Relaxed surfaces of Te24Bi9Lu6Pb (R3m)

Miller indices refer to the conventional cell with roughly a = 8.7 Å, c = 62.9 Å. A slab's termination, or an adsorbate's site, needn't be the most stable one. Unless it was free, the lattice is the bulk crystal's, which may come from another functional.

A (0001) slab (9 Bi, 6 Lu, 1 Pb and 24 Te atoms), relaxed in RPBE with the first 24 atoms held:
40
Lattice="8.679 0 0 -4.3395 7.5163 0 0 0 33.0683" pbc="T T F"
Te 0 2.472 11.235
Te 4.34 2.505 11.208
Te -2.199 6.28 11.235
Te 2.199 6.28 11.235
Bi 0 0 13.241
Bi -2.166 3.76 13.402
Bi 2.166 3.76 13.402
Bi 0 7.512 13.402
Te 2.152 1.243 15.107
Te 6.527 1.243 15.107
Te 0 5.011 15.136
Te 4.34 5.031 15.107
Te 0 2.531 17.945
Te -2.147 6.251 17.945
Te 2.147 6.251 17.945
Te 4.34 2.505 17.97
Bi -2.151 3.769 19.678
Bi 2.151 3.769 19.678
Bi 0 7.494 19.678
Pb 0 0 19.823
Te 2.162 1.248 21.884
Te 6.517 1.248 21.884
Te 0 5.011 21.869
Te 4.34 5.019 21.884
Te 4.34 0.127 7.52
Te 2.28 3.694 7.52
Te 6.399 3.694 7.52
Te 0 0 7.659
Bi 0 5.011 8.93
Lu 2.15 1.241 9.277
Lu 6.529 1.241 9.277
Lu 4.34 5.033 9.277
Lu 0 2.473 23.803
Lu -2.198 6.28 23.803
Lu 2.198 6.28 23.803
Bi 4.34 2.505 24.125
Te 0 0 25.457
Te -2.049 3.828 25.557
Te 2.049 3.828 25.557
Te 0 7.376 25.557

A (0001) slab with CO added as an adsorbate (9 Bi, 1 C, 6 Lu, 1 O, 1 Pb and 24 Te atoms), relaxed in RPBE with the first 32 atoms held:
42
Lattice="8.679 0 0 -4.3395 7.5163 0 0 0 33.0683" pbc="T T F"
Te 4.34 0.127 6.27
Te 2.28 3.694 6.27
Te 6.399 3.694 6.27
Te 0 0 6.409
Bi 0 5.011 7.68
Lu 2.15 1.241 8.027
Lu 6.529 1.241 8.027
Lu 4.34 5.033 8.027
Te 0 2.472 9.985
Te 4.34 2.505 9.958
Te -2.199 6.28 9.985
Te 2.199 6.28 9.985
Bi 0 0 11.991
Bi -2.166 3.76 12.152
Bi 2.166 3.76 12.152
Bi 0 7.512 12.152
Te 2.152 1.243 13.857
Te 6.527 1.243 13.857
Te 0 5.011 13.886
Te 4.34 5.031 13.857
Te 0 2.531 16.695
Te 4.34 2.505 16.72
Te -2.147 6.251 16.695
Te 2.147 6.251 16.695
Bi -2.151 3.769 18.428
Bi 2.151 3.769 18.428
Bi 0 7.494 18.428
Pb 0 0 18.573
Te 2.162 1.248 20.634
Te 6.517 1.248 20.634
Te 0 5.011 20.619
Te 4.34 5.019 20.634
Lu 0 2.473 22.553
Lu -2.198 6.279 22.551
Lu 2.197 6.278 22.551
Bi 4.339 2.506 22.874
Te 4.339 7.515 24.209
Te -2.049 3.827 24.309
Te 2.05 3.826 24.309
Te 0 7.379 24.307
O -0.006 1.62 28.726
C -0.031 0.516 29.009

A (0001) slab with CO2H added as an adsorbate (9 Bi, 1 C, 1 H, 6 Lu, 2 O, 1 Pb and 24 Te atoms), relaxed in RPBE with the first 32 atoms held:
44
Lattice="8.679 0 0 -4.3395 7.5163 0 0 0 33.0683" pbc="T T F"
Te 4.34 0.127 6.27
Te 2.28 3.694 6.27
Te 6.399 3.694 6.27
Te 0 0 6.409
Bi 0 5.011 7.68
Lu 2.15 1.241 8.027
Lu 6.529 1.241 8.027
Lu 4.34 5.033 8.027
Te 0 2.472 9.985
Te 4.34 2.505 9.958
Te -2.199 6.28 9.985
Te 2.199 6.28 9.985
Bi 0 0 11.991
Bi -2.166 3.76 12.152
Bi 2.166 3.76 12.152
Bi 0 7.512 12.152
Te 2.152 1.243 13.857
Te 6.527 1.243 13.857
Te 0 5.011 13.886
Te 4.34 5.031 13.857
Te 0 2.531 16.695
Te 4.34 2.505 16.72
Te -2.147 6.251 16.695
Te 2.147 6.251 16.695
Bi -2.151 3.769 18.428
Bi 2.151 3.769 18.428
Bi 0 7.494 18.428
Pb 0 0 18.573
Te 2.162 1.248 20.634
Te 6.517 1.248 20.634
Te 0 5.011 20.619
Te 4.34 5.019 20.634
Lu 0.064 2.413 22.51
Lu 2.193 6.27 22.51
Lu -2.211 6.35 22.478
Bi 4.099 2.383 22.774
Te -2.134 3.793 24.151
Te 4.34 7.495 24.218
Te 1.991 3.825 24.319
Te -0.026 7.335 24.298
H -3.055 5.715 26.074
C -1.942 4.176 26.411
O -2.639 5.235 26.828
O -1.299 3.442 27.096

A (0001) slab with CO2H added as an adsorbate (9 Bi, 1 C, 1 H, 6 Lu, 2 O, 1 Pb and 24 Te atoms), relaxed in RPBE with the first 32 atoms held:
44
Lattice="8.679 0 0 -4.3395 7.5163 0 0 0 33.0683" pbc="T T F"
Te -2.049 3.828 6.261
Te 2.049 3.828 6.261
Te 0 7.376 6.261
Te 0 0 6.361
Bi 4.34 2.505 7.693
Lu 0 2.473 8.015
Lu -2.198 6.28 8.015
Lu 2.198 6.28 8.015
Te 2.162 1.248 9.934
Te 6.517 1.248 9.934
Te 0 5.011 9.949
Te 4.34 5.019 9.934
Pb 0 0 11.995
Bi -2.151 3.769 12.14
Bi 2.151 3.769 12.14
Bi 0 7.494 12.14
Te 4.34 2.505 13.848
Te 0 2.531 13.873
Te -2.147 6.251 13.873
Te 2.147 6.251 13.873
Te 2.152 1.243 16.711
Te 6.527 1.243 16.711
Te 0 5.011 16.683
Te 4.34 5.031 16.711
Bi -2.166 3.76 18.417
Bi 2.166 3.76 18.417
Bi 0 7.512 18.417
Bi 0 0 18.577
Te 0 2.472 20.583
Te 4.34 2.505 20.61
Te -2.199 6.28 20.583
Te 2.199 6.28 20.583
Lu 2.143 1.154 22.483
Lu 6.519 1.241 22.486
Lu 4.402 5.075 22.452
Bi -0.232 5.165 22.786
Te 2.22 3.748 24.134
Te 4.327 7.506 24.179
Te 4.316 0.187 24.316
Te 6.347 3.688 24.293
H 3.415 5.53 26.049
C 2.664 3.789 26.402
O 3.219 4.933 26.808
O 2.367 2.864 27.093
